Relaxed surfaces of La3BiO3 (Pnnm)

Miller indices refer to the conventional cell with roughly a = 12.3 Å, b = 12.4 Å, c = 4.2 Å. A slab's termination, or an adsorbate's site, needn't be the most stable one. Unless it was free, the lattice is the bulk crystal's, which may come from another functional.

A (010) slab (4 Bi, 12 La and 12 O atoms), relaxed in r2SCAN:
28
Lattice="4.1527 0 0 0 12.2683 0 0 0 26.1298" pbc="T T F"
O 2.076 1.108 7.956
La 2.076 5.51 8.44
Bi 0 8.151 8.374
La 2.076 10.979 8.482
La 0 1.855 8.762
O 0 4.317 8.821
O 0 11.807 9.279
O 2.076 5.691 10.707
O 2.076 10.441 10.749
La 2.076 8.081 11.214
La 0 4.854 11.525
La 0 11.361 11.536
Bi 2.076 1.978 11.787
O 0 7.339 12.22
O 0 4.929 13.909
Bi 2.076 10.29 14.343
La 0 0.908 14.594
La 0 7.414 14.605
La 2.076 4.188 14.916
O 2.076 1.827 15.381
O 2.076 6.578 15.423
O 0 0.462 16.851
O 0 7.951 17.309
La 0 10.413 17.368
La 2.076 1.29 17.648
La 2.076 6.758 17.69
Bi 0 4.117 17.755
O 2.076 11.16 18.174

A (100) slab (4 Bi, 12 La and 12 O atoms), relaxed in r2SCAN:
28
Lattice="4.1527 0 0 0 12.3816 0 0 0 25.6449" pbc="T T F"
O 0 3.7 7.704
Bi 0 7.553 7.988
La 2.076 10.238 7.979
La 2.076 4.598 8.283
La 0 1.496 8.515
O 0 11.41 8.46
O 2.076 2.305 9.138
O 2.076 10.113 10.223
La 2.076 7.692 10.84
O 0 1.013 10.932
La 0 10.905 11.078
La 2.076 2.126 11.559
Bi 0 4.936 11.608
O 0 8.585 11.759
O 2.076 2.394 13.885
Bi 2.076 11.127 14.037
La 0 8.317 14.086
La 2.076 4.714 14.567
O 2.076 7.203 14.713
La 0 1.502 14.805
O 0 3.922 15.422
O 0 8.496 16.507
La 2.076 7.687 17.129
O 2.076 5.219 17.185
La 0 10.789 17.362
Bi 2.076 1.362 17.657
La 0 4.047 17.666
O 2.076 9.891 17.941
